Relaxed surfaces of SmBi3O6 (Pa-3)

Miller indices refer to the conventional cell with roughly a = 11.2 Å. A slab's termination, or an adsorbate's site, needn't be the most stable one. Unless it was free, the lattice is the bulk crystal's, which may come from another functional.

A (110) slab (48 Bi, 96 O and 16 Sm atoms), relaxed in r2SCAN with the first 67 atoms held:
160
Lattice="11.2008 0 0 0 15.8404 0 0 0 30.2317" pbc="T T F"
O 7.512 1.857 12.019
O 10.186 13.569 12.049
Bi 2.782 7.598 12.121
Sm 2.774 3.96 12.244
Sm 8.375 3.997 12.207
Sm 2.826 11.843 12.207
Sm 8.427 11.88 12.17
Bi 8.419 8.242 12.294
O 1.015 2.271 12.366
O 3.689 13.983 12.396
Bi 2.782 0.087 12.529
O 1.718 9.694 12.546
O 6.78 13.466 12.536
O 1.494 5.988 12.704
O 7.047 10.106 12.724
O 1.18 12.209 13.793
O 4.585 11.722 13.896
O 9.483 0.339 13.981
Bi 5.434 2.197 13.996
O 9.755 3.443 13.981
Bi 0.166 10.092 13.97
O 3.689 7.732 14.064
Bi 5.311 13.73 14.083
Bi 10.912 13.756 14.057
O 1.494 15.343 14.14
O 7.094 4.457 14.235
Bi 5.311 6.045 14.318
Bi 10.912 6.071 14.292
O 9.289 12.069 14.31
O 4.154 0.517 14.393
Bi 11.034 1.763 14.379
O 3.883 3.622 14.393
Bi 5.767 9.709 14.405
O 10.186 8.079 14.478
O 6.78 7.591 14.582
O 1.446 9.694 15.65
O 7.094 13.813 15.67
Bi 8.382 3.873 15.845
O 1.18 6.334 15.838
O 7.318 10.106 15.829
O 6.616 1.689 16.009
O 9.289 5.817 15.979
Sm 8.375 0 16.131
Bi 2.818 11.558 16.081
Sm 2.826 7.92 16.204
Sm 8.427 7.957 16.167
Sm 2.774 15.804 16.167
O 4.585 6.231 16.326
Bi 8.382 12.202 16.254
O 1.911 2.103 16.356
O 10.021 1.586 16.496
Bi 2.818 4.047 16.489
O 3.883 13.654 16.506
O 4.107 9.948 16.664
O 9.755 14.066 16.685
O 4.42 0.329 17.753
O 7.318 4.299 17.941
O 7.047 7.403 17.941
Bi 5.434 14.052 17.93
O 1.015 15.682 17.856
Bi 0.289 1.849 18.043
Bi 5.889 1.875 18.017
Bi 0.166 6.157 17.956
O 1.911 11.692 18.024
O 4.107 3.463 18.1
O 9.707 8.417 18.195
Bi 5.889 10.031 18.252
O 6.905 6.049 8.005
Bi 2.553 3.436 8.148
Bi 8.174 11.637 8.083
O 1.398 14.009 8.086
O 1.197 1.739 8.195
O 6.595 9.746 8.269
O 7.569 2.054 8.432
Sm 8.089 7.904 8.44
O 1.795 10.151 8.354
O 9.019 13.615 8.376
Bi 8.183 4.285 8.543
O 3.303 5.85 8.518
Sm 2.465 8.014 8.477
O 9.553 10.001 8.546
Bi 2.77 12.235 8.52
Sm 2.645 15.82 8.603
Sm 8.306 15.783 8.63
O 4.005 2.038 8.723
O 9.614 6.298 8.876
O 4.203 14.198 8.856
O 4.3 8.255 9.633
Bi 5.104 6.116 9.672
O 0.752 7.979 9.876
Bi 0.083 10.03 9.912
Bi 0.051 13.999 9.893
O 7.343 11.91 10.017
O 1.819 3.697 10.101
O 6.729 15.462 10.095
Bi 5.926 2.059 10.161
Bi 5.772 9.843 10.186
O 4.125 11.534 10.231
Bi 0.21 2.06 10.325
O 6.892 4.158 10.283
O 1.534 12.401 10.328
O 9.612 0.25 10.369
O 9.831 3.778 10.355
Bi 10.94 5.775 10.397
Bi 5.55 13.564 10.419
O 7.291 8 10.475
O 1.473 15.585 10.517
O 4.121 5.768 11.671
O 9.682 9.863 11.661
O 4.443 2.406 11.905
O 9.499 6.128 11.932
Bi 8.322 15.722 12.059
O 7.594 0.213 18.23
O 6.567 12.052 18.227
Bi 11.163 13.614 18.222
O 1.319 4.375 18.252
Bi 5.782 5.745 18.328
O 1.845 7.445 18.329
Bi 0.219 9.99 18.332
O 10.014 11.568 18.404
O 4.34 13.554 19.818
O 9.926 2.201 19.883
Bi 8.427 7.957 19.882
O 7.467 9.899 19.894
O 4.52 10.362 19.917
O 9.877 14.048 19.915
Bi 2.79 15.739 19.87
O 10.002 5.775 20.019
Sm 2.693 3.783 20.073
Sm 8.24 12.105 20.092
Bi 8.374 0.18 20.248
Sm 8.381 4.004 20.205
Sm 2.745 11.907 20.212
O 1.738 1.681 20.302
O 3.667 5.849 20.378
Bi 2.834 7.859 20.412
O 0.98 10.328 20.39
O 6.685 5.572 20.596
O 7.103 14.242 20.553
O 6.982 2.082 20.695
O 1.549 13.954 20.706
O 4.442 0.372 21.226
O 0.96 4.267 21.445
O 4.443 3.467 21.529
O 9.775 8.637 21.452
O 9.879 11.729 21.646
O 1.3 7.29 21.657
O 4.698 7.885 21.747
O 6.604 11.964 21.688
Bi 5.397 13.707 21.713
Bi 10.956 2.324 21.792
Bi 10.894 5.869 21.943
Bi 5.357 10.24 21.909
Bi 10.923 13.965 21.871
O 10.201 0.061 22.024
Bi 5.119 5.812 21.958
Bi 5.524 1.874 22.17
O 9.438 3.803 22.155
Bi 11.019 10.056 22.152
O 3.862 11.738 22.174

A (111) slab (48 Bi, 96 O and 16 Sm atoms), relaxed in r2SCAN with the first 74 atoms held:
160
Lattice="15.8404 0 0 7.9202 13.7182 0 0 0 27.4801" pbc="T T F"
O 12.219 6.481 11.3
O 19.959 7.341 11.3
O 15.343 13.614 11.3
O 15.323 6.702 11.456
O 18.215 9.919 11.456
O 13.983 10.815 11.456
O 13.737 3.738 11.764
O 21.575 10.028 11.764
O 12.209 13.67 11.764
Bi 17.951 7.827 11.871
Bi 13.643 7.977 11.871
Bi 15.927 11.633 11.871
Bi 9.683 1.39 12.063
Bi 4.282 4.638 12.063
Sm 15.877 4.551 12.108
Bi 9.796 7.691 12.063
Sm 11.843 11.411 12.108
Sm 19.8 11.474 12.108
Bi 2.172 0.882 12.205
Bi 13.991 1.44 12.205
Sm 7.92 4.573 12.168
Bi 7.598 11.397 12.205
Bi 5.835 1.304 12.397
Bi 11.794 4.402 12.397
Bi 6.132 8.013 12.397
O 15.999 2.14 12.472
O 9.694 12.511 12.472
O 21.828 12.785 12.472
O 18.026 5.261 13.025
O 11.383 9.195 13.025
O 18.111 12.981 13.025
O 11.363 2.205 13.127
O 4.148 2.775 13.127
O 8.249 8.738 13.127
O 8.259 2.427 13.283
O 5.893 5.352 13.283
O 9.609 5.939 13.283
O 14.151 7.779 14.197
O 17.868 8.366 14.197
O 15.502 11.291 14.197
O 15.511 4.98 14.354
O 19.612 10.943 14.354
O 12.397 11.513 14.354
O 5.649 0.737 14.455
O 12.377 4.524 14.455
O 5.734 8.457 14.455
O 1.933 0.933 15.008
O 14.066 1.207 15.008
O 7.762 11.578 15.008
Bi 17.629 5.706 15.083
Bi 11.967 9.316 15.083
Bi 17.925 12.414 15.083
Bi 16.162 2.322 15.275
Sm 15.84 9.145 15.312
Bi 9.77 12.279 15.275
Bi 21.589 12.836 15.275
Sm 3.96 2.244 15.372
Sm 11.917 2.308 15.372
Bi 13.965 6.027 15.417
Bi 19.478 9.08 15.417
Sm 7.883 9.167 15.372
Bi 14.078 12.329 15.417
Bi 7.833 2.086 15.609
Bi 10.118 5.741 15.609
Bi 5.81 5.891 15.609
O 11.551 0.048 15.716
O 2.186 3.69 15.716
O 10.023 9.98 15.716
O 9.777 2.903 16.024
O 5.546 3.799 16.024
O 8.437 7.016 16.024
O 8.417 0.104 16.18
O 3.802 6.377 16.18
O 11.542 7.237 16.18
O 15.39 2.079 7.908
O 22.185 12.288 7.908
O 9.946 13.069 7.908
O 13.793 5.467 8.504
O 20.05 9.212 8.504
O 13.678 12.758 8.504
Sm 0 0 8.655
Bi 12.072 0.135 8.766
O 4.113 2.127 8.769
O 7.236 2.064 8.759
O 11.942 2.499 8.769
Bi 2.001 3.195 8.766
Bi 9.924 3.221 8.791
Bi 5.747 3.513 8.791
O 10.435 5.235 8.759
O 6.09 6.42 8.759
Bi 8.089 6.985 8.791
O 7.705 9.093 8.769
Bi 9.687 10.387 8.766
Bi 14.066 3.221 9.086
Sm 11.941 6.761 9.082
Sm 19.855 6.96 9.082
Bi 21.858 10.571 9.086
Bi 11.597 13.644 9.086
Sm 15.725 13.715 9.082
Bi 15.484 6.604 9.191
Bi 18.22 10.107 9.191
Bi 13.818 10.725 9.191
O 10.03 0.489 9.318
O 3.329 4.788 9.318
O 10.402 8.441 9.318
O 17.698 7.986 9.566
O 13.908 8.116 9.566
O 15.915 11.334 9.566
O 16.311 4.42 9.872
O 11.512 11.1 9.872
O 19.698 11.916 9.872
O 13.836 0.826 10.085
O 1.717 1.323 10.085
O 8.207 11.57 10.085
O 9.535 3.413 10.893
O 6.109 3.754 10.893
O 8.117 6.551 10.893
O 15.643 7.168 16.587
O 17.652 9.964 16.587
O 14.226 10.305 16.587
O 15.553 2.149 17.395
O 22.043 12.395 17.395
O 9.924 12.892 17.395
O 4.063 1.802 17.608
O 12.248 2.618 17.608
O 7.449 9.299 17.608
O 7.845 2.384 17.914
O 9.853 5.602 17.914
O 6.062 5.732 17.914
O 13.359 5.277 18.162
O 20.432 8.93 18.162
O 13.731 13.229 18.162
Bi 9.943 2.993 18.289
Bi 5.541 3.611 18.289
Bi 8.277 7.114 18.289
Sm 8.035 0.003 18.398
Bi 12.163 0.074 18.394
Bi 1.902 3.148 18.394
Sm 3.905 6.758 18.398
Sm 11.82 6.957 18.398
Bi 9.695 10.497 18.394
Bi 14.074 3.331 18.714
O 16.055 4.626 18.711
Bi 15.672 6.734 18.689
O 17.671 7.299 18.721
O 13.326 8.484 18.721
Bi 18.013 10.205 18.689
Bi 13.836 10.497 18.689
Bi 21.759 10.523 18.714
O 11.819 11.219 18.711
O 19.647 11.592 18.711
O 16.525 11.654 18.721
Bi 11.688 13.583 18.714
Sm 0 0 18.825
O 10.083 0.96 18.976
O 3.711 4.506 18.976
O 9.967 8.252 18.976
O 13.814 0.649 19.572
O 1.575 1.43 19.572
O 8.371 11.639 19.572

A (110) slab (48 Bi, 96 O and 16 Sm atoms), relaxed in r2SCAN with the first 78 atoms held:
160
Lattice="11.2008 0 0 0 15.8404 0 0 0 31.6833" pbc="T T F"
O 7.512 0.188 12.005
Bi 0.289 10.005 12.012
Bi 5.889 10.031 11.986
O 1.446 4.477 12.088
Bi 5.767 5.723 12.073
O 1.718 7.582 12.087
Bi 11.034 13.669 12.099
O 6.616 12.039 12.173
O 10.021 11.551 12.276
O 4.154 13.654 13.344
O 9.707 1.933 13.365
Bi 8.419 7.833 13.54
O 4.42 10.294 13.533
O 9.483 14.066 13.523
O 10.186 5.649 13.703
O 7.512 9.777 13.673
Sm 8.427 3.96 13.825
Bi 2.782 15.518 13.775
Bi 8.419 0.322 13.948
Sm 2.826 3.923 13.862
Sm 2.774 11.88 13.898
Sm 8.375 11.917 13.862
O 3.689 6.063 14.05
O 1.015 10.191 14.02
O 1.718 1.774 14.2
O 6.78 5.546 14.191
Bi 2.782 8.007 14.184
O 7.047 2.186 14.379
O 1.494 13.908 14.359
O 1.18 4.289 15.447
Bi 0.166 2.172 15.624
O 4.585 3.802 15.551
O 9.483 8.259 15.636
O 9.755 11.363 15.636
Bi 5.311 5.81 15.737
Bi 10.912 5.835 15.711
Bi 5.434 10.118 15.65
O 3.689 15.652 15.719
O 1.494 7.423 15.794
O 7.094 12.377 15.889
Bi 10.912 13.991 15.946
O 9.289 4.148 15.965
O 4.154 8.437 16.048
Bi 11.034 9.683 16.033
O 3.883 11.542 16.048
Bi 5.311 13.965 15.972
O 10.186 0.158 16.133
Bi 5.767 1.789 16.059
O 6.78 15.511 16.236
O 1.446 1.774 17.305
O 7.094 5.893 17.325
O 7.318 2.186 17.483
Bi 8.382 11.794 17.5
O 1.18 14.255 17.493
O 9.289 13.737 17.633
Bi 2.818 3.638 17.735
O 6.616 9.609 17.663
Sm 8.427 0.037 17.822
Sm 2.774 7.883 17.822
Sm 8.375 7.92 17.785
Sm 2.826 0 17.859
Bi 8.382 4.282 17.908
O 1.911 10.023 18.01
O 4.585 14.151 17.98
Bi 2.818 11.967 18.144
O 3.883 5.734 18.16
O 10.021 9.506 18.151
O 4.107 2.028 18.319
O 9.755 6.146 18.339
O 4.42 8.249 19.408
O 1.015 7.762 19.511
Bi 5.434 6.132 19.584
O 7.318 12.219 19.596
Bi 0.166 14.078 19.61
O 7.047 15.323 19.596
O 1.911 3.772 19.679
Bi 0.289 9.77 19.697
Bi 5.889 9.796 19.671
Bi 5.405 2.045 7.875
Bi 10.727 6.509 8.054
O 3.974 8.226 8.085
Bi 5.232 6.122 8.175
O 4.063 0.594 8.264
Bi 5.54 9.628 8.291
O 10.021 8.331 8.443
O 6.902 4.785 8.517
O 6.609 7.764 8.467
O 4.279 3.586 8.587
O 1.119 6.463 9.387
O 9.412 5.862 9.633
O 7.012 13.753 9.583
O 6.607 1.705 9.661
Bi 8.354 3.976 9.668
O 1.463 9.809 9.833
O 7.179 10.102 9.794
Bi 2.612 11.582 9.772
Sm 2.687 7.983 9.922
Sm 8.374 8.102 9.934
Sm 2.834 0.021 9.961
Sm 8.297 15.746 9.995
O 9.904 1.389 10.061
O 1.913 2.089 10.108
O 4.502 6.277 10.148
O 4.306 10.266 10.092
Bi 2.823 3.994 10.178
Bi 8.203 12.22 10.226
O 3.629 13.687 10.349
O 9.633 13.977 10.527
O 4.431 0.386 11.502
Bi 0.139 1.817 11.514
O 0.933 15.677 11.544
O 7.51 4.345 11.607
Bi 5.304 14.04 11.552
Bi 5.854 1.933 11.723
Bi 0.176 6.13 11.735
O 6.95 7.433 11.743
O 4.104 3.426 11.838
O 1.964 11.698 11.762
O 9.662 8.382 11.93
O 9.705 0.534 19.845
O 4.061 11.419 19.753
O 7.565 8.102 19.922
O 1.349 12.368 19.94
Bi 5.777 13.67 19.949
Bi 0.253 2.027 19.96
O 6.534 4.123 20.14
Bi 10.905 5.761 20.132
O 1.909 15.455 20.077
Bi 5.74 2.143 20.169
O 10.031 3.574 20.181
O 4.032 5.824 21.157
O 9.23 6.113 21.334
Bi 2.602 7.581 21.457
O 10.103 13.523 21.536
Bi 8.424 15.806 21.506
O 7.514 1.871 21.575
O 4.303 2.571 21.623
O 9.906 9.534 21.592
Sm 8.435 3.94 21.722
Sm 2.696 4.054 21.688
Sm 2.774 11.698 21.75
Sm 8.288 11.817 21.762
Bi 8.212 8.219 21.912
O 1.579 9.698 21.889
O 7.063 9.992 21.851
O 1.006 2.255 22.023
Bi 2.753 15.825 22.015
O 1.412 6.048 22.101
O 3.812 13.939 22.051
O 6.72 13.338 22.296
O 9.88 0.374 23.096
O 4.421 11.47 23.24
O 1.008 12.036 23.216
O 1.301 15.015 23.166
O 9.664 3.366 23.419
Bi 11.14 10.172 23.392
Bi 10.832 13.678 23.509
O 9.575 11.574 23.598
Bi 5.127 13.292 23.629
Bi 11.005 1.915 23.809

A (100) slab (24 Bi, 48 O and 8 Sm atoms), relaxed in r2SCAN with the first 32 atoms held:
80
Lattice="11.2008 0 0 0 11.2008 0 0 0 28.6911" pbc="T T F"
O 1.18 1.446 12.434
O 4.42 7.047 12.434
O 9.707 4.585 12.628
O 7.094 10.186 12.628
O 9.289 1.18 12.899
O 4.585 1.718 12.852
O 7.512 6.78 12.899
O 1.015 7.318 12.852
O 7.047 3.689 13.166
O 9.755 9.289 13.166
O 1.718 4.107 13.33
O 3.883 9.707 13.33
Bi 0.166 2.818 14.056
Bi 5.434 8.419 14.056
Bi 8.419 5.311 14.179
Bi 8.382 10.912 14.179
Bi 2.818 0.289 14.512
Bi 2.782 5.889 14.512
Bi 5.767 2.782 14.635
Bi 11.034 8.382 14.635
O 7.318 1.494 15.361
O 9.483 7.094 15.361
O 1.446 1.911 15.526
O 4.154 7.512 15.526
O 10.186 3.883 15.839
O 3.689 4.42 15.792
O 6.616 9.483 15.839
O 1.911 10.021 15.792
O 4.107 1.015 16.063
O 1.494 6.616 16.063
O 6.78 4.154 16.257
O 10.021 9.755 16.257
Bi 0.095 2.799 8.708
Bi 5.505 8.399 8.708
O 0.681 0.869 9.087
Bi 2.984 5.329 9.078
O 4.92 6.469 9.087
Bi 2.617 10.929 9.078
O 1.605 3.641 9.806
O 3.995 9.242 9.806
O 3.588 1.154 10.162
O 2.013 6.754 10.162
O 10.175 2.443 10.348
O 6.626 8.044 10.348
O 6.804 1.555 10.682
O 9.997 7.155 10.682
O 4.005 4.602 10.752
O 1.596 10.202 10.752
Bi 11.054 0.37 11.223
Bi 5.747 5.971 11.223
Bi 5.444 0.258 11.469
Bi 0.157 5.859 11.469
Sm 8.356 2.726 11.668
Sm 2.912 2.8 11.653
Sm 8.445 8.326 11.668
Sm 2.688 8.4 11.653
Sm 8.513 2.8 17.038
Sm 2.756 2.875 17.023
Sm 8.289 8.401 17.038
Sm 2.844 8.475 17.023
Bi 11.044 5.342 17.222
Bi 5.757 10.942 17.222
Bi 5.453 5.23 17.468
Bi 0.147 10.83 17.468
O 9.605 0.999 17.939
O 7.196 6.599 17.939
O 1.204 4.046 18.009
O 4.397 9.646 18.009
O 4.575 3.157 18.343
O 1.026 8.758 18.343
O 9.188 4.446 18.529
O 7.613 10.047 18.529
O 7.206 1.959 18.885
O 9.595 7.559 18.885
Bi 8.584 0.272 19.613
O 6.281 4.732 19.605
Bi 8.217 5.872 19.613
O 10.52 10.332 19.605
Bi 5.696 2.802 19.983
Bi 11.106 8.402 19.983
